Relaxed structures: AlIn on amorphous Al2O3

The learned potential PET-MAD made the oxide and the electrode by melting and quenching. DFT then relaxed the atoms toward forces of 0.1 eV/Å.

A periodic stack of oxide and electrode (Al87In28O87), relaxed in r2SCAN:
202
Lattice="10.5 0 0 0 10.5 0 0 0 28.3384" pbc="T T T"
O 8.538 1.915 0.089
O 0.442 6.219 0.236
O 8.457 7.844 0.307
Al 1.203 2.536 0.36
O 8.674 5.328 0.427
O 6.042 6.194 0.387
O 4.026 9.725 0.354
Al 8.079 9.657 0.424
O 3.005 2.052 0.571
Al 4.347 0.855 0.67
O 10.302 3.496 1.03
O 1.444 8.961 1.028
Al 4.761 5.225 1.125
O 0.618 1.007 1.347
Al 7.079 7.28 1.26
O 3.14 5.846 1.41
O 6.612 8.916 1.471
Al 10.082 5.17 1.624
O 8.258 0.152 1.92
Al 8.855 1.862 1.86
O 5.525 0.955 1.974
O 7.507 3.004 2.387
O 5.414 4.534 2.563
Al 1.693 9.009 2.748
Al 6.606 10.136 2.732
O 0.777 5.795 2.802
O 7.043 6.564 2.876
Al 2.47 5.995 3.023
Al 0.686 0.827 3.14
Al 6.118 2.16 3.13
Al 7.309 4.698 3.069
O 9.065 5.07 3.225
O 2.401 0.03 3.349
O 9.889 2.036 3.324
O 0.105 9.582 3.434
O 2.458 7.673 3.662
O 5.764 9.002 4.036
O 6.93 0.85 4.088
O 4.772 2.584 4.136
O 2.949 4.72 4.079
Al 4.768 4.415 4.336
Al 10.327 5.699 4.319
Al 6.276 7.302 4.269
O 6.74 4.234 4.692
O 4.999 6.207 4.798
O 1.124 1.508 4.947
Al 10.274 2.649 4.952
Al 2.357 0.304 5.131
O 0.148 7.267 5.13
Al 10.32 9.038 5.087
O 0.483 4.287 5.226
Al 2.179 7.756 5.502
Al 5.056 9.612 5.606
Al 7.582 0.852 5.736
O 7.291 7.369 5.701
O 3.988 0.571 5.76
O 8.772 2.302 5.814
Al 2.332 4.429 5.848
O 1.475 9.375 5.768
O 8.939 9.84 5.835
Al 4.726 2.241 5.879
Al 7.469 3.527 6.141
O 4.105 3.902 6.114
O 3.941 8.308 6.061
O 2.58 6.2 6.295
Al 4.337 6.58 6.406
O 6.386 2.142 6.459
O 6.526 10.001 6.506
Al 7.795 8.788 6.715
O 7.963 4.822 7.138
Al 7.287 6.386 7.294
O 5.509 6.352 7.678
O 8.038 7.76 8.062
In 2.08 3.153 8.571
In 9.626 4.362 9.156
Al 5.247 6.237 9.522
In 4.035 0.942 9.963
In 0.02 7.055 10.346
In 6.894 10.407 10.304
Al 4.13 4.01 10.566
Al 6.962 4.601 10.747
Al 2.901 6.473 10.717
In 2.038 9.173 10.776
In 1.074 1.397 10.853
In 8.76 2.144 10.949
Al 4.81 8.531 10.871
In 7.58 7.482 11.037
Al 1.311 4.231 11.215
In 9.574 9.679 11.64
Al 5.967 2.307 11.757
Al 9.34 5.098 12.079
Al 5.257 6.069 12.509
Al 3.246 2.224 12.564
Al 5.368 10.379 12.919
Al 2.928 4.966 13.255
In 0.561 6.977 13.488
Al 7.211 4.199 13.578
In 3.363 8.131 13.566
In 8.308 1.372 13.973
In 0.746 1.522 14.061
In 6.643 7.84 14.283
Al 5.429 2.273 14.507
Al 3.32 0.307 14.615
In 9.484 9.122 15.016
Al 5.047 5.007 15.081
Al 2.904 3.081 15.221
In 8.728 6.006 15.181
In 6.487 10.424 15.774
In 2.029 5.861 15.921
Al 7.527 3.334 16.101
Al 1.317 10.134 16.341
In 3.912 8.515 16.581
In 10.095 2.162 16.813
Al 3.828 1.109 17.111
Al 4.489 5.864 17.696
In 10.116 5.151 17.812
In 7.196 6.307 17.948
In 2.107 3.183 18.078
In 5.423 3.264 18.052
Al 1.372 8.059 18.116
Al 7.722 1.313 18.206
Al 7.136 9.19 18.334
Al 9.845 10.02 18.279
Al 2.212 5.764 19.046
Al 9.457 7.512 19.088
In 2.208 0.093 19.24
Al 8.037 3.75 19.195
Al 5.304 0.55 19.281
In 4.32 8.118 19.532
In 10.28 1.828 19.94
O 2.025 5.475 20.852
O 9.572 7.052 20.904
O 5.508 1.029 21.038
O 7.75 3.938 21.069
O 4.79 3.831 21.308
Al 0.533 6.228 21.585
O 6.637 6.479 21.563
Al 6.339 4.767 21.689
Al 3.325 4.74 21.836
Al 9.267 3.413 21.931
O 7.47 9.009 21.867
Al 8.159 7.433 21.954
Al 6.401 10.317 22.046
Al 5.46 2.349 22.343
Al 5.29 7.578 22.306
O 10.415 4.744 22.406
O 3.899 6.276 22.658
O 4.961 9.375 22.746
O 1.112 7.2 22.95
O 6.846 1.236 23.065
O 2.511 3.839 23.16
O 6.011 4.156 23.369
O 4.289 1.681 23.534
O 8.945 2.991 23.571
O 8.769 7.021 23.59
Al 0.815 4.224 23.868
Al 2.557 6.584 23.943
O 6.071 7.143 23.922
Al 4.08 10.364 23.867
Al 2.671 2.272 24.244
O 2.409 0.303 24.303
Al 7.948 1.834 24.335
Al 5.496 5.517 24.401
Al 10.345 7.084 24.481
O 0.99 2.666 24.675
O 1.091 5.722 24.812
O 2.905 8.159 24.852
Al 7.606 7.128 25.015
O 0.079 8.867 24.995
O 3.898 5.808 25.146
Al 1.725 9.463 25.236
O 9.213 0.9 25.29
O 4.992 10.426 25.396
O 7.659 8.913 25.482
Al 5.055 1.658 25.724
O 6.767 2.017 25.656
O 3.576 2.623 25.782
O 6.674 5.669 25.78
Al 10.344 2.205 25.933
Al 9.217 9.706 25.866
O 9.232 6.837 26.034
Al 3.933 7.285 26.085
Al 6.163 9.444 26.336
O 9.6 3.642 26.469
O 5.342 7.999 26.654
O 1.814 9.674 26.97
O 0.763 1.53 27.275
Al 6.241 5.065 27.349
Al 6.989 1.827 27.507
Al 3.548 3.098 27.519
O 2.845 7.135 27.471
O 6.974 10.457 27.544
O 5.107 1.767 27.587
O 9.583 9.821 27.618
O 7.069 3.627 27.707
O 2.013 4.02 27.837
O 4.583 4.494 27.842
Al 9.424 6.654 27.765
Al 8.853 3.661 28.013
Al 2.076 5.726 28.236
Al 2.735 8.776 28.185
Al 0.645 10.427 28.198

A periodic stack of oxide and electrode (Al87In28O87), relaxed in r2SCAN:
202
Lattice="10.5 0 0 0 10.5 0 0 0 28.2402" pbc="T T T"
O 10.059 0.823 0.016
O 2.488 1.595 0.282
O 7.29 2.331 0.289
O 6.948 7.409 0.533
Al 2.278 7.799 0.746
O 2.302 9.635 0.668
Al 8.401 1.038 0.835
Al 0.428 9.789 0.934
O 4.215 7.869 0.994
O 5.261 3.5 1.099
O 0.433 2.99 1.238
Al 7.084 4.017 1.167
Al 1.545 4.48 1.302
O 2.351 6.196 1.544
Al 2.54 0.616 1.708
O 0.616 8.107 1.653
O 10.491 5.198 2.004
O 6.764 5.423 2.336
Al 7.303 7.081 2.284
O 8.794 0.467 2.41
O 0.969 0.294 2.456
Al 4.284 3.161 2.533
O 8.102 3.449 2.492
Al 9.838 3.611 2.474
O 2.772 4.067 2.683
Al 0.084 6.803 2.694
Al 4.585 8.058 2.701
O 3.804 1.4 2.768
O 8.874 7.179 3.114
O 6.293 8.322 3.086
Al 2.763 5.771 3.196
Al 10.109 0.785 3.503
O 3.735 9.298 3.625
O 4.229 6.593 3.651
O 10.186 2.552 3.864
O 5.304 3.589 3.924
Al 7.156 4.367 3.91
O 1.316 6.405 3.966
Al 4.27 0.43 4.168
O 6.006 0.297 4.627
O 9.075 4.947 4.571
Al 6.498 9.072 4.753
O 6.854 5.984 4.883
Al 8.559 6.665 4.894
O 7.586 3.017 5.142
O 10.028 10.491 5.103
Al 9.353 3.353 5.239
Al 5.183 6.433 5.231
O 7.977 8.446 5.378
O 2.879 2.759 5.545
Al 4.427 3.595 5.527
Al 3.464 8.843 5.521
O 5.158 8.197 5.611
O 3.444 0.112 5.718
Al 6.716 1.606 5.783
Al 1.172 6.505 5.775
O 10.05 7.276 5.776
Al 9.579 8.973 5.958
O 4.386 5.202 6.066
O 2.308 7.776 6.078
O 5.169 2.21 6.415
O 1.143 4.908 6.409
O 10.297 2.517 6.503
Al 1.51 3.248 6.643
O 7.903 0.81 6.685
Al 9.611 0.886 6.795
Al 3.549 1.448 6.939
O 10.015 9.763 7.497
O 2.26 2.219 7.872
Al 10.219 9.59 9.305
In 4.181 10.249 9.252
In 2.584 5.564 9.739
In 6.234 2.239 9.784
Al 1.961 8.203 9.853
In 7.18 9.793 9.992
In 9.438 1.713 10.071
In 2.908 2.454 10.138
In 0.263 4.239 10.736
In 5.165 4.906 10.682
In 9.986 7.064 10.729
Al 1.679 0.043 11.03
In 4.419 7.867 11.143
In 7.205 7.087 11.17
In 7.973 4.281 11.608
Al 4.887 0.353 11.875
Al 9.572 9.903 11.925
Al 7.569 1.395 12.384
Al 2.751 4.214 12.527
Al 1.534 7.899 12.533
Al 0.641 2.05 12.603
Al 5.237 2.914 12.702
Al 6.835 9.251 13.11
Al 0.227 5.335 13.551
Al 3.092 1.454 13.785
Al 0.911 10.078 14.039
In 3.792 8.983 14.097
In 5.728 6.049 14.224
In 9.337 7.818 14.189
Al 9.356 2.865 14.356
Al 2.734 6.104 14.493
Al 8.686 0.216 14.648
Al 6.733 2.913 15.043
Al 4.128 3.712 15.031
Al 8.324 5.274 14.963
Al 1.456 3.35 15.163
In 6.5 8.853 15.889
In 4.577 0.84 16.159
Al 0.454 5.884 16.396
In 1.325 10.197 16.775
In 9.762 1.905 17.035
In 2.959 7.545 16.964
Al 8.34 6.879 17.226
Al 2.992 4.678 17.387
Al 8.906 9.731 17.351
Al 5.286 3.383 17.67
In 7.966 4.142 17.842
In 5.596 6.268 18.047
In 6.962 1.149 18.157
Al 0.166 7.929 18.176
In 2.75 1.794 18.306
In 4.865 9.339 18.493
In 0.603 3.891 18.6
Al 7.374 8.479 19.233
Al 2.2 9.302 19.305
In 2.109 6.29 19.732
In 9.225 5.965 19.888
Al 3.489 0.642 20.934
O 7.763 8.661 21.023
O 4.817 1.886 21.129
O 2.194 9.837 21.07
O 7.69 1.004 21.294
O 10.171 3.393 21.538
O 10.105 0.672 21.595
O 2.424 1.971 21.735
O 4.728 4.533 21.664
Al 9.063 2.098 21.816
Al 8.719 9.958 21.773
Al 6.032 0.94 21.93
O 4.866 10.043 21.866
Al 3.864 3.099 22.036
Al 7.716 7.003 21.986
Al 0.852 10.085 22.144
O 5.816 7.175 22.234
Al 1.192 3.125 22.325
O 10.175 8.806 22.412
O 2.355 4.38 22.697
O 7.399 5.174 22.705
Al 5.66 5.465 22.679
Al 4.915 8.579 22.826
O 8.555 2.514 23.505
O 8.353 10.105 23.515
O 6.253 1.418 23.586
O 8.176 7.444 23.685
O 4.117 2.914 23.887
Al 8.346 4.256 23.856
O 3.432 8.534 23.898
O 1.278 10.407 23.872
O 0.838 2.669 24.059
Al 3.392 4.507 24.099
Al 9.429 8.669 24.059
Al 7.877 1.057 24.445
O 4.933 5.413 24.366
O 5.804 8.882 24.36
O 9.781 4.865 24.714
Al 1.933 8.979 24.705
Al 0.613 1.177 24.933
Al 5.229 1.954 24.948
Al 7.137 7.977 25.023
O 0.444 8.08 25.008
Al 0.708 4.001 25.203
O 7.468 4.329 25.43
O 2.265 4.886 25.424
Al 4.372 9.353 25.364
O 4.194 0.637 25.516
O 9.494 0.757 25.503
O 8.481 8.818 25.795
O 6.773 1.054 25.897
Al 5.813 5.02 25.918
O 6.716 6.71 26.236
O 2.74 9.38 26.223
O 1.573 1.421 26.356
O 5.24 3.295 26.366
Al 8.971 4.556 26.465
O 10.363 3.449 26.717
Al 0.268 7.543 26.705
O 5.385 8.925 26.861
Al 9.188 10.133 26.884
Al 3.057 0.588 27.03
O 9.512 6.324 26.961
Al 2.783 5.482 27.057
O 4.525 5.945 27.123
Al 6.232 10.467 27.179
O 1.841 6.999 27.37
Al 7.899 6.582 27.57
O 10.365 8.99 27.605
Al 0.895 2.327 27.862
Al 5.577 2.471 27.918
Al 5.297 7.442 27.851
O 4.9 0.851 27.958
O 2.138 4.163 27.951
O 7.795 4.855 27.97
O 7.759 10.233 28.017

A periodic stack of oxide and electrode (Al87In28O87), relaxed in r2SCAN:
202
Lattice="10.5 0 0 0 10.5 0 0 0 28.6241" pbc="T T T"
O 8.69 8.71 0.161
O 0.958 0.907 0.326
O 6.432 0.318 0.389
O 8.608 2.153 0.53
O 6.085 7.712 0.465
Al 6.81 6.142 0.631
Al 9.791 7.457 0.806
Al 7.004 9.154 0.772
Al 10.136 1.65 1.19
Al 2.452 1.651 1.312
O 5.322 5.272 1.348
Al 3.757 6.262 1.28
Al 2.326 8.991 1.499
O 8.332 6.628 1.613
O 0.808 7.955 1.743
Al 7.438 1.187 1.775
O 3.442 3.023 1.979
O 6.339 2.459 2.231
O 3.566 7.864 2.225
O 2.658 0.095 2.251
O 0.929 2.329 2.338
Al 5.12 3.656 2.298
O 2.465 5.473 2.289
O 7.245 9.862 2.442
O 9.218 1.027 2.608
Al 1.371 6.687 2.982
O 10.312 5.957 3.301
Al 8.568 6.297 3.281
Al 2.699 3.872 3.396
Al 10.495 1.546 3.697
O 4.438 4.434 3.795
O 8.181 4.713 3.948
Al 2.677 0.471 3.993
Al 7.167 9.189 4.05
Al 3.907 8.004 4.079
O 8.37 7.784 4.227
O 2.035 7.597 4.329
O 5.767 8.136 4.266
O 2.982 2.163 4.38
O 0.96 0.261 4.487
Al 10.169 4.631 4.5
O 1.509 4.554 4.627
O 10.071 2.85 4.733
O 3.689 9.717 4.667
Al 4.667 5.064 5.409
O 7.193 10.406 5.412
O 5.693 2.618 5.531
O 4.157 6.781 5.468
Al 7.743 4.577 5.696
Al 4.005 2.374 5.855
O 6.298 5.585 5.914
O 9.275 5.623 5.91
Al 8.94 7.396 5.914
Al 5.812 7.418 5.966
O 10.391 8.346 6.033
Al 6.959 1.615 6.109
Al 1.573 7.593 6.076
Al 0.548 10.018 6.105
O 8.167 2.944 6.365
O 3.56 4.048 6.364
Al 1.848 4.567 6.439
Al 9.911 2.447 6.5
Al 3.731 9.85 6.492
O 10.021 0.738 6.717
O 7.455 7.979 6.682
O 2.083 9.211 6.698
O 3.678 1.008 6.819
O 5.167 8.905 6.921
O 1.648 6.171 6.96
O 0.726 3.404 7.092
Al 6.815 9.618 7.178
O 6.778 0.835 7.697
In 7.576 4.675 9.171
Al 6.73 1.44 9.422
In 1.026 2.879 9.384
In 4.133 2.719 9.488
In 9.991 10.389 9.472
In 9.328 7.331 10.222
In 6.933 9.136 10.296
Al 8.883 2.433 10.501
In 1.148 5.501 10.659
In 2.325 0.452 10.773
In 4.094 5.428 10.855
Al 6.648 6.455 11.275
In 4.206 8.403 11.282
Al 5.107 0.666 11.367
Al 6.272 3.446 11.535
Al 8.984 4.86 11.688
In 1.296 8.307 11.778
In 9.065 10.347 12.213
Al 3.499 2.803 12.315
In 0.588 2.804 12.38
Al 1.257 0.255 13.516
In 9.174 7.428 13.528
In 6.496 9.493 13.505
In 2.239 5.389 13.561
In 7.747 2.207 13.758
Al 7.162 5.168 13.788
In 4.947 6.927 13.931
Al 4.919 1.278 14.051
Al 9.75 4.63 14.341
Al 4.842 3.975 14.388
Al 0.152 2.162 15.134
Al 9.408 10.098 15.065
Al 0.569 6.614 15.647
Al 2.741 1.212 15.694
Al 1.504 9.177 15.703
Al 4.422 9.465 15.694
Al 3.259 6.913 16.157
In 7.328 7.278 16.187
In 2.379 4.022 16.279
Al 7.414 4.412 16.466
Al 7.096 10.108 16.49
Al 5.621 2.268 16.553
Al 8.567 1.82 16.933
Al 10.091 4.145 17.065
Al 9.954 9.696 17.787
In 4.856 4.87 17.901
Al 2.424 10.365 18.144
In 9.475 6.549 18.297
Al 5.115 0.323 18.357
Al 3.426 2.353 18.427
In 4.639 8.113 18.393
In 1.499 7.814 18.518
In 0.349 1.712 18.74
In 7.469 9.336 19.128
In 1.306 4.38 19.346
In 6.881 6.264 19.503
Al 3.262 6.259 19.933
Al 8.728 9.988 21.41
O 10.454 9.141 21.502
O 9.76 0.986 21.583
O 3.277 6.793 21.71
O 2.705 10.076 21.833
O 7.186 3.45 21.95
O 6.977 6.144 21.881
O 4.897 1.469 21.988
Al 8.472 2.17 22.016
Al 0.829 0.113 22.083
O 1.601 1.89 22.089
O 4.039 4.067 22.12
O 5.362 8.918 22.099
O 7.474 0.678 22.168
Al 3.557 8.544 22.203
O 9.741 6.132 22.25
Al 3.197 1.237 22.377
Al 5.483 3.162 22.398
Al 8.288 5.002 22.445
O 9.541 3.516 22.487
Al 6.697 7.728 22.533
Al 9.873 7.848 22.503
Al 5.893 0.101 22.571
O 8.236 8.603 22.57
Al 3.099 5.325 22.834
Al 0.73 3.211 22.915
O 1.405 4.853 23.24
O 0.915 10.254 23.847
O 3.224 8.238 23.919
Al 10.431 5.827 24.017
O 0.33 7.599 24.004
O 3.213 1.38 24.152
O 5.603 3.018 24.187
O 8.478 5.463 24.23
O 6.207 7.481 24.243
O 5.616 0.104 24.29
O 3.953 5.615 24.404
O 0.635 2.585 24.572
Al 4.48 7.274 24.812
Al 1.585 8.675 24.799
Al 1.644 0.982 24.932
Al 4.75 1.624 25.042
Al 4.985 4.341 25.242
Al 7.32 6.394 25.215
O 0.222 5.311 25.772
O 6.066 5.465 25.939
Al 5.77 9.716 25.852
O 2.201 9.97 25.933
O 4.024 3.104 26.047
Al 0.443 3.431 26.153
O 2.005 7.368 26.159
O 4.63 8.32 26.262
O 8.521 7.024 26.394
O 7.337 9.469 26.417
O 4.993 0.645 26.55
O 1.466 1.74 26.63
O 10.327 9.559 26.874
O 9.36 3.637 26.964
Al 8.792 8.785 26.954
Al 9.271 5.517 27.099
Al 2.835 2.753 27.234
Al 1.526 5.978 27.21
O 1.775 4.167 27.31
Al 3.161 8.151 27.258
Al 1.25 10.408 27.426
O 6.323 2.794 27.7
Al 7.912 3.306 27.992
Al 5.389 1.41 28.073
O 7.835 5.095 28.243
O 10.485 6.335 28.201
O 3.042 6.607 28.296
O 2.456 9.297 28.407
O 3.586 1.756 28.485

A periodic stack of oxide and electrode (Al87In28O87), relaxed in r2SCAN:
202
Lattice="10.5 0 0 0 10.5 0 0 0 27.9731" pbc="T T T"
O 7.996 3.114 0.181
O 8.966 5.729 0.151
O 8.213 0.362 0.282
Al 4.94 5.087 0.448
O 5.355 3.301 0.685
Al 7.698 6.959 0.734
O 5.922 6.469 0.8
O 3.213 5.186 0.925
O 4.583 0.657 1.075
O 3.786 8.436 1.103
O 0.717 6.279 1.347
Al 2.154 7.513 1.276
Al 2.917 10.08 1.29
Al 0.755 2.006 1.423
Al 6.92 3.157 1.634
O 7.071 8.488 1.659
O 1.56 3.43 1.923
Al 8.51 0.568 1.971
O 2.157 1.046 2
Al 5.353 7.974 1.967
O 1.466 9.048 1.961
O 6.987 1.472 2.404
O 9.836 1.698 2.442
O 8.467 6.649 2.391
Al 2.162 5.024 2.506
O 9.271 9.68 2.642
Al 5.378 0.702 2.679
O 6.813 4.431 2.757
Al 10.136 6.235 2.799
O 2.677 6.734 2.846
Al 8.262 8.328 3.037
O 5.278 9.511 3.123
Al 2.726 2.4 3.152
O 3.32 4.07 3.532
O 5.298 6.956 3.519
Al 0.629 9.073 3.606
O 4.316 1.643 3.727
O 0.637 5.156 3.745
O 10.017 7.655 3.948
Al 6.54 5.648 3.989
Al 10.32 1.453 4.137
O 1.466 2.024 4.375
Al 3.425 7.293 4.364
O 2.122 8.651 4.588
O 7.554 8.428 4.674
Al 5.87 9.074 4.774
O 0.011 10.313 4.777
O 8.983 2.052 5.11
Al 3.903 4.465 5.158
O 7.889 5.862 5.234
O 6.065 0.284 5.32
O 5.574 4.914 5.308
O 2.816 5.865 5.427
Al 1.08 5.264 5.471
Al 9.015 7.276 5.528
Al 4.696 1.609 5.557
O 4.394 8.424 5.553
Al 7.435 1.353 5.905
O 3.53 2.992 6.03
Al 2.92 9.362 6.012
O 3.204 0.594 6.145
Al 1.952 2.081 6.127
O 6.213 2.586 6.107
O 0.873 3.7 6.282
O 0.038 6.396 6.299
Al 6.931 4.306 6.446
Al 9.893 10.354 6.494
Al 9.827 2.85 6.607
O 9.664 8.594 6.722
O 0.407 1.343 6.905
O 8.336 0.432 7.057
O 8.443 3.69 7.122
O 1.941 8.732 7.386
Al 0.464 7.63 7.527
In 5.928 5.217 8.908
Al 2.455 8.706 9.177
In 7.309 10.301 9.166
In 5.058 8.094 9.497
In 4.098 2.512 9.584
In 1.263 6.173 9.969
In 7.959 7.177 10.148
In 10.282 9.305 10.165
In 6.987 2.39 10.569
In 9.32 4.49 10.782
Al 3.845 5.301 10.774
In 2.275 0.453 11.035
In 1.652 3.424 11.137
In 9.782 1.555 11.15
Al 6.628 5.006 11.704
In 5.209 0.043 11.77
Al 8.055 9.577 11.934
Al 10.167 7.148 12.063
In 2.809 7.899 12.069
Al 5.867 7.7 12.241
Al 4.67 3.046 12.39
Al 0.417 9.611 13.151
Al 4.42 5.558 13.415
In 8.41 1.412 13.943
In 9.334 4.459 13.856
In 2.531 1.478 14.026
In 1.8 4.51 14.274
Al 6.564 4.055 14.44
In 7.795 8.197 14.42
Al 5.563 1.471 14.468
Al 0.084 7.255 14.735
Al 4.748 9.211 14.736
Al 2.814 7.162 14.979
Al 1.986 9.624 15.52
In 0.12 2.278 15.675
Al 4.152 3.568 15.77
In 5.566 6.536 15.764
Al 9.722 9.921 15.76
Al 6.902 10.249 16.153
In 8.469 5.755 16.389
Al 3.981 0.829 16.63
Al 6.649 2.419 16.973
In 0.956 6.023 17.416
Al 3.569 8.554 17.84
In 1.854 3.012 18.146
In 9.283 3.284 18.116
In 3.708 5.658 18.136
Al 0.777 9.034 18.06
Al 8.358 9.786 18.444
In 6.286 7.643 18.572
Al 5.637 10.389 18.643
In 6.497 4.71 18.662
Al 9.209 7.219 18.656
Al 4.591 2.561 18.751
Al 10.437 0.898 19.047
Al 2.817 0.349 19.08
Al 7.368 1.673 19.624
O 9.522 6.31 20.22
Al 9.016 4.595 20.538
O 10.468 0.721 20.942
O 2.736 0.432 20.958
O 7.74 2.042 21.439
Al 1.208 10.086 21.499
Al 3.662 1.888 21.602
O 10.134 3.494 21.607
Al 10.182 7.231 21.631
O 1.212 8.326 21.566
O 7.657 4.676 21.677
Al 9.458 1.841 21.833
O 1.213 5.935 21.937
O 5.033 3.137 21.953
O 9.09 8.563 21.99
O 2.544 3.289 22.204
Al 1.042 4.241 22.357
O 6.451 7.3 22.352
Al 6.74 3.337 22.496
Al 2.268 7.21 22.612
O 3.731 5.947 22.827
O 3.674 8.417 22.822
Al 3.94 4.211 22.868
O 9.422 6.114 22.938
Al 7.597 5.965 23.011
Al 7.681 8.543 22.967
O 1.537 10.433 23.235
O 4.068 1.011 23.303
Al 4.942 7.204 23.26
O 9.475 1.211 23.537
O 7.014 9.989 23.55
Al 3.248 9.961 23.557
O 6.444 4.789 23.74
O 6.667 2.182 23.994
O 0.766 4.47 24.101
Al 7.799 0.836 24.216
Al 0.016 6.126 24.312
O 1.328 7.399 24.323
Al 0.437 0.64 24.41
O 7.845 7.385 24.366
Al 4.969 1.986 24.52
O 4.327 3.65 24.516
O 5.278 6.834 24.985
O 3.249 9.338 25.23
O 1.129 2.019 25.318
Al 5.411 5.006 25.284
Al 0.387 3.655 25.607
Al 6.906 7.192 25.817
Al 1.647 8.517 25.777
O 0.712 10.07 25.796
O 8.185 0.566 25.92
O 9.842 5.815 25.872
O 9.239 3.2 26.061
O 4.791 1.274 26.178
O 6.921 5.365 26.309
Al 4.287 10.014 26.507
O 5.847 9.319 26.632
O 4.321 4.819 26.747
Al 1.561 1.062 26.809
Al 8.403 4.571 26.912
O 1.135 4.562 26.976
O 7.885 7.973 27.137
Al 7.496 9.743 27.069
Al 8.849 1.763 27.205
O 1.44 7.509 27.256
O 2.796 2.473 27.468
Al 2.753 4.246 27.455
Al 0.189 6.113 27.497
O 2.747 10.356 27.469
O 0.147 1.565 27.804
Al 4.449 1.967 27.855
